Relaxed structures: Pt(111) on BaSO4(001) (baryte structure)

The metal film is strained to fit the substrate, and the learned potential PET-MAD placed it. DFT then relaxed the substrate's upper half and the film's two nearest planes, with the rest of the film rigid.

The substrate's slab alone (16 Ba, 64 O and 16 S atoms), relaxed in r2SCAN+rVV10:
96
Lattice="0 5.4079 0 -17.6956 0 0 0 0 33.5975" pbc="T T F"
O -15.97 1.111 5.5
O -7.122 1.111 5.5
O -9.556 0.878 5.826
O -0.708 0.878 5.826
S -17.105 1.113 6.445
S -8.257 1.113 6.445
O -12.533 2.506 6.386
O -3.685 2.506 6.386
Ba -14.875 3.875 6.413
Ba -6.027 3.875 6.413
O -12.686 0.068 6.521
O -3.839 0.068 6.521
O -17.096 2.423 7.187
O -8.248 2.423 7.187
S -12.711 1.338 7.285
S -3.863 1.338 7.285
O -16.867 0.027 7.463
O -8.02 0.027 7.463
Ba -10.505 4.075 7.543
Ba -1.658 4.075 7.543
O -14.021 1.474 7.966
O -5.173 1.474 7.966
O -11.592 1.321 8.265
O -2.744 1.321 8.265
O -14.942 4.061 9.077
O -6.094 4.061 9.077
O -12.517 4.019 9.445
O -3.669 4.019 9.445
Ba -16.078 1.331 9.808
Ba -7.23 1.331 9.808
O -9.555 2.868 10
O -0.707 2.868 10
O -9.586 5.271 10.01
O -0.738 5.271 10.01
S -13.844 4.044 10.074
S -4.996 4.044 10.074
O -14.01 2.846 10.94
O -5.162 2.846 10.94
S -9.422 4.069 10.877
S -0.574 4.069 10.877
O -13.977 5.255 10.929
O -5.129 5.255 10.929
Ba -11.646 1.37 11.076
Ba -2.798 1.37 11.076
O -16.94 4.083 11.498
O -8.092 4.083 11.498
O -10.514 4.056 11.875
O -1.666 4.056 11.875
O -16.043 1.385 12.619
O -7.194 1.362 12.615
O -0.77 1.327 12.982
O -9.617 1.355 12.981
Ba -14.914 4.04 13.413
Ba -6.067 4.079 13.407
O -12.585 0.151 13.54
O -3.711 2.601 13.531
O -3.735 0.193 13.56
S -17.14 1.354 13.611
S -8.29 1.369 13.607
O -12.554 2.56 13.559
S -12.715 1.351 14.411
S -3.87 1.409 14.407
O -16.97 0.148 14.472
O -8.141 0.179 14.495
O -17.023 2.551 14.494
O -8.149 2.581 14.466
Ba -10.486 4.084 14.679
Ba -1.641 4.104 14.669
O -5.192 1.432 15.045
O -14.036 1.365 15.052
O -11.61 1.322 15.4
O -2.766 1.408 15.398
O -14.993 4.06 16.232
O -6.132 4.127 16.213
O -12.559 3.973 16.524
O -3.7 4.035 16.506
Ba -7.222 1.424 16.946
Ba -16.072 1.318 16.95
O -0.858 5.375 17.018
O -9.625 2.881 17.09
S -13.87 4.047 17.209
S -5.012 4.122 17.191
O -9.594 5.305 17.183
O -0.604 2.986 17.355
S -9.464 4.058 18.022
O -13.929 5.296 18.008
O -5.071 5.378 17.977
Ba -11.709 1.42 18.063
Ba -2.851 1.535 18.066
O -14.018 2.853 18.078
O -5.157 2.935 18.07
S -0.631 4.311 18.065
O -8.138 4.003 18.623
O -17.052 4.584 18.712
O -10.584 4.029 18.987
O -1.791 4.319 18.98

The strained film alone (56 Pt atoms), relaxed in r2SCAN+rVV10:
56
Lattice="0 5.4079 0 -17.6956 0 0 0 0 33.5975" pbc="T T F"
Pt -9.721 0.869 21.33
Pt -14.683 1.079 21.307
Pt -7.218 2.077 21.338
Pt -12.227 2.348 21.322
Pt -9.725 3.574 21.325
Pt -14.696 3.783 21.306
Pt -7.207 4.782 21.335
Pt -12.224 5.052 21.317
Pt -17.142 5.23 21.343
Pt -4.698 0.585 21.359
Pt -2.183 1.781 21.402
Pt -17.178 2.529 21.355
Pt -4.717 3.29 21.355
Pt -2.172 4.489 21.396
Pt -0.541 1.339 23.54
Pt -0.546 4.051 23.54
Pt -3.111 0.337 23.59
Pt -8.161 0.699 23.571
Pt -13.18 1.023 23.575
Pt -5.643 1.885 23.577
Pt -10.675 2.221 23.567
Pt -15.687 2.512 23.574
Pt -3.115 3.044 23.586
Pt -8.166 3.405 23.569
Pt -13.181 3.728 23.572
Pt -5.646 4.589 23.578
Pt -10.675 4.924 23.568
Pt -15.687 5.216 23.578
Pt -1.511 0.106 25.759
Pt -6.567 0.492 25.759
Pt -11.623 0.878 25.759
Pt -16.679 1.265 25.759
Pt -4.039 1.651 25.759
Pt -9.095 2.037 25.759
Pt -14.151 2.424 25.759
Pt -1.511 2.81 25.759
Pt -6.567 3.196 25.759
Pt -11.623 3.582 25.759
Pt -16.679 3.969 25.759
Pt -4.039 4.355 25.759
Pt -9.095 4.741 25.759
Pt -14.151 5.128 25.759
Pt -4.882 0.363 28.026
Pt -9.938 0.75 28.026
Pt -14.993 1.136 28.026
Pt -2.354 1.522 28.026
Pt -7.41 1.909 28.026
Pt -12.466 2.295 28.026
Pt -17.521 2.681 28.026
Pt -4.882 3.067 28.026
Pt -9.938 3.454 28.026
Pt -14.993 3.84 28.026
Pt -2.354 4.226 28.026
Pt -7.41 4.612 28.026
Pt -12.466 4.999 28.026
Pt -17.521 5.385 28.026

The substrate's slab alone (16 Ba, 64 O and 16 S atoms), relaxed in r2SCAN+rVV10:
96
Lattice="0 5.4079 0 -17.6956 0 0 0 0 33.5975" pbc="T T F"
O -15.97 1.111 5.5
O -7.122 1.111 5.5
O -9.556 0.878 5.826
O -0.708 0.878 5.826
S -17.105 1.113 6.445
S -8.257 1.113 6.445
O -12.533 2.506 6.386
O -3.685 2.506 6.386
Ba -14.875 3.875 6.413
Ba -6.027 3.875 6.413
O -12.686 0.068 6.521
O -3.839 0.068 6.521
O -17.096 2.423 7.187
O -8.248 2.423 7.187
S -12.711 1.338 7.285
S -3.863 1.338 7.285
O -16.867 0.027 7.463
O -8.02 0.027 7.463
Ba -10.505 4.075 7.543
Ba -1.658 4.075 7.543
O -14.021 1.474 7.966
O -5.173 1.474 7.966
O -11.592 1.321 8.265
O -2.744 1.321 8.265
O -14.942 4.061 9.077
O -6.094 4.061 9.077
O -12.517 4.019 9.445
O -3.669 4.019 9.445
Ba -16.078 1.331 9.808
Ba -7.23 1.331 9.808
O -9.555 2.868 10
O -0.707 2.868 10
O -9.586 5.271 10.01
O -0.738 5.271 10.01
S -13.844 4.044 10.074
S -4.996 4.044 10.074
O -14.01 2.846 10.94
O -5.162 2.846 10.94
S -9.422 4.069 10.877
S -0.574 4.069 10.877
O -13.977 5.255 10.929
O -5.129 5.255 10.929
Ba -11.646 1.37 11.076
Ba -2.798 1.37 11.076
O -16.94 4.083 11.498
O -8.092 4.083 11.498
O -10.514 4.056 11.875
O -1.666 4.056 11.875
O -16.03 1.352 12.606
O -7.182 1.352 12.606
O -9.605 1.326 12.979
O -0.757 1.326 12.979
Ba -14.901 4.043 13.403
Ba -6.053 4.043 13.403
O -12.537 2.568 13.538
O -3.689 2.568 13.538
O -12.571 0.159 13.551
O -3.723 0.159 13.551
S -17.123 1.341 13.602
S -8.276 1.341 13.602
S -12.704 1.371 14.405
S -3.856 1.371 14.405
O -16.961 0.141 14.473
O -8.114 0.141 14.473
O -16.992 2.544 14.477
O -8.145 2.544 14.477
Ba -10.469 4.083 14.673
Ba -1.621 4.083 14.673
O -14.03 1.397 15.034
O -5.182 1.397 15.034
O -11.606 1.354 15.402
O -2.758 1.354 15.402
O -14.957 4.094 16.214
O -6.11 4.094 16.214
O -12.529 3.943 16.513
O -3.682 3.943 16.513
Ba -16.044 1.342 16.936
Ba -7.196 1.342 16.936
O -9.681 5.394 17.023
O -0.833 5.394 17.023
S -13.839 4.079 17.193
S -4.991 4.079 17.193
O -9.464 2.993 17.27
O -0.616 2.993 17.27
S -9.445 4.295 18.027
S -0.597 4.295 18.027
O -13.864 5.35 17.956
O -5.016 5.35 17.956
Ba -11.676 1.541 18.065
Ba -2.829 1.541 18.065
O -14.016 2.912 18.093
O -5.168 2.912 18.093
O -16.989 4.512 18.643
O -8.141 4.512 18.643
O -10.575 4.291 18.977
O -1.727 4.291 18.977

The strained film alone (56 Pt atoms), relaxed in r2SCAN+rVV10:
56
Lattice="0 5.4079 0 -17.6956 0 0 0 0 33.5975" pbc="T T F"
Pt -17.173 0.169 21.355
Pt -4.533 0.555 21.355
Pt -9.589 0.942 21.355
Pt -14.645 1.328 21.355
Pt -2.005 1.714 21.355
Pt -7.061 2.101 21.355
Pt -12.117 2.487 21.355
Pt -17.173 2.873 21.355
Pt -4.533 3.259 21.355
Pt -9.589 3.646 21.355
Pt -14.645 4.032 21.355
Pt -2.005 4.418 21.355
Pt -7.061 4.804 21.355
Pt -12.117 5.191 21.355
Pt -2.946 0.349 23.577
Pt -8.002 0.735 23.577
Pt -13.057 1.121 23.577
Pt -0.418 1.508 23.577
Pt -5.474 1.894 23.577
Pt -10.53 2.28 23.577
Pt -15.585 2.666 23.577
Pt -2.946 3.053 23.577
Pt -8.002 3.439 23.577
Pt -13.057 3.825 23.577
Pt -0.418 4.212 23.577
Pt -5.474 4.598 23.577
Pt -10.53 4.984 23.577
Pt -15.585 5.37 23.577
Pt -1.341 0.15 25.764
Pt -6.397 0.536 25.764
Pt -11.452 0.923 25.764
Pt -16.508 1.309 25.764
Pt -3.869 1.695 25.764
Pt -8.924 2.082 25.764
Pt -13.98 2.468 25.764
Pt -1.341 2.854 25.764
Pt -6.397 3.24 25.764
Pt -11.452 3.627 25.764
Pt -16.508 4.013 25.764
Pt -3.869 4.399 25.764
Pt -8.924 4.785 25.764
Pt -13.98 5.172 25.764
Pt -17.351 0.021 28.03
Pt -4.711 0.408 28.03
Pt -9.767 0.794 28.03
Pt -14.823 1.18 28.03
Pt -2.183 1.566 28.03
Pt -7.239 1.953 28.03
Pt -12.295 2.339 28.03
Pt -17.351 2.725 28.03
Pt -4.711 3.112 28.03
Pt -9.767 3.498 28.03
Pt -14.823 3.884 28.03
Pt -2.183 4.27 28.03
Pt -7.239 4.657 28.03
Pt -12.295 5.043 28.03
